Relaxed structures: Pm-3m NbO(100) on Imma Zn2SnO4(001) [spinel (100)]

2 cells of NbO(100) on 1 of Zn2SnO4(001), with [01-1] along [100]; the film is strained by +4.8% and +0.5% in the plane and −1.0% along its normal. The learned potential PET-MAD placed the film on the substrate, for up to three pairs of terminations. DFT then relaxed up to 6 Å on each side of the interface, with the rest of the substrate held and the rest of the film rigid, and the same atoms of each slab alone.

The strained slab of Pm-3m NbO(100) alone (18 Nb and 18 O atoms), relaxed in r2SCAN+rVV10:
36
Lattice="5.9844 0 0 0 6.236 0 0 0 24" pbc="T T F"
O 4.671 1.561 6.723
O 1.679 4.679 6.727
Nb 0.189 0.008 7.024
Nb 3.175 0.002 7.023
Nb 0.188 3.114 7.023
Nb 3.172 3.116 7.024
O 0.183 0 9.037
O 3.178 0.001 9.037
Nb 1.681 1.561 8.966
O 0.182 3.122 9.037
O 3.179 3.121 9.038
Nb 4.673 4.679 8.97
Nb 0.183 0 11.15
Nb 3.179 -0.001 11.149
O 4.673 1.561 11.094
Nb 0.184 3.121 11.149
Nb 3.178 3.121 11.15
O 1.681 4.679 11.088
Nb 1.681 1.561 13.147
Nb 4.674 4.679 13.147
O 0.184 0.002 13.214
O 3.175 0.004 13.213
O 0.183 3.122 13.213
O 3.176 3.12 13.214
O 4.671 1.559 15.242
O 1.679 4.676 15.242
Nb 0.181 0.004 15.383
Nb 0.191 3.113 15.38
Nb 3.173 3.122 15.383
Nb 3.184 6.231 15.38
Nb 1.687 1.568 17.259
Nb 4.679 4.686 17.259
O 0.182 0.002 17.386
O 3.177 0.004 17.382
O 0.185 3.122 17.382
O 3.174 3.12 17.386

The interface (18 Nb, 66 O, 12 Sn and 24 Zn atoms), relaxed in r2SCAN+rVV10:
120
Lattice="5.9844 0 0 0 6.236 0 0 0 50.4" pbc="T T F"
Zn 2.978 4.676 6.781
O 5.98 0.123 7.03
O 5.983 2.992 7.031
O 2.989 0.202 7.22
Zn 1.309 1.557 7.172
Zn 4.669 1.558 7.166
O 2.989 2.913 7.218
Zn 5.981 4.676 7.896
Sn 2.992 0.018 9.329
O 1.607 1.558 9.331
O 4.376 1.558 9.332
Sn 2.992 3.098 9.329
O 1.63 4.675 9.255
O 4.353 4.677 9.258
Zn 0.001 1.558 10.53
O 2.992 3.232 11.362
O 2.992 6.123 11.362
Zn 1.496 4.677 11.456
Zn 4.488 4.677 11.456
O 0 3.224 11.583
O 0 6.13 11.583
Zn 2.992 1.559 12.399
Sn 0 0 13.621
O 1.399 1.559 13.627
O 4.585 1.559 13.627
Sn 0 3.118 13.621
O 1.399 4.677 13.616
O 4.585 4.677 13.616
Zn 2.992 4.677 14.843
O 0 0.106 15.659
O 0 3.013 15.659
Zn 1.496 1.559 15.786
Zn 4.488 1.559 15.786
O 2.992 0.106 15.913
O 2.992 3.013 15.913
Zn 0 4.677 16.729
O 1.593 1.559 17.945
O 4.391 1.559 17.945
Sn 2.992 0 17.951
Sn 2.992 3.118 17.951
O 1.593 4.677 17.957
O 4.391 4.677 17.957
Zn 0 1.559 19.173
O 2.992 3.224 19.989
O 2.992 6.13 19.989
Zn 1.496 4.677 20.116
Zn 4.488 4.677 20.116
O 0 3.224 20.243
O 0 6.13 20.243
Zn 2.992 1.559 21.059
Sn 0 0 22.281
O 1.399 1.559 22.286
O 4.585 1.559 22.286
Sn 0 3.118 22.281
O 1.399 4.677 22.275
O 4.585 4.677 22.275
Zn 2.992 4.677 23.503
O 0 0.106 24.319
O 0 3.013 24.319
Zn 1.496 1.559 24.446
Zn 4.488 1.559 24.446
O 2.992 0.106 24.573
O 2.992 3.013 24.573
Zn 0 4.677 25.389
O 1.597 1.547 26.619
O 4.386 1.547 26.619
Sn 2.992 3.122 26.606
O 1.589 4.689 26.644
O 4.395 4.689 26.645
Sn 2.992 6.234 26.594
Zn 0 1.462 27.782
O 2.992 3.259 28.651
O 2.992 6.142 28.664
O 0 3.207 28.752
Zn 1.51 4.715 28.776
Zn 4.474 4.716 28.778
O 0 6.115 29.082
Zn 2.992 1.591 29.669
Sn 0 2.981 30.708
O 1.477 1.586 30.992
O 4.507 1.585 30.992
O 1.395 4.464 31.021
O 4.59 4.465 31.021
Sn 0 6.133 31.131
O 0 2.987 32.937
O 2.992 6.117 32.976
Nb 1.509 1.358 33.18
Nb 4.476 1.358 33.18
Nb 1.535 4.612 33.16
Nb 4.449 4.612 33.16
Nb 2.992 2.993 35.142
Nb 0 6.096 35.111
O 4.484 1.423 35.25
O 1.49 4.534 35.246
O 4.494 4.534 35.247
O 1.5 1.423 35.25
Nb 1.504 1.427 37.333
Nb 4.48 1.426 37.332
O 0 2.979 37.296
Nb 1.504 4.528 37.333
Nb 4.481 4.529 37.333
O 2.992 6.096 37.291
Nb 2.993 2.979 39.337
Nb 0.001 6.097 39.337
O 1.495 1.421 39.404
O 4.486 1.422 39.403
O 1.494 4.54 39.403
O 4.487 4.539 39.404
O 5.983 2.977 41.431
O 2.99 6.095 41.431
Nb 1.492 1.422 41.572
Nb 4.495 1.414 41.57
Nb 1.503 4.532 41.57
Nb 4.485 4.54 41.572
Nb 2.998 2.987 43.448
Nb 0.006 6.105 43.448
O 1.493 1.421 43.575
O 4.489 1.423 43.571
O 1.496 4.541 43.571
O 4.485 4.539 43.575
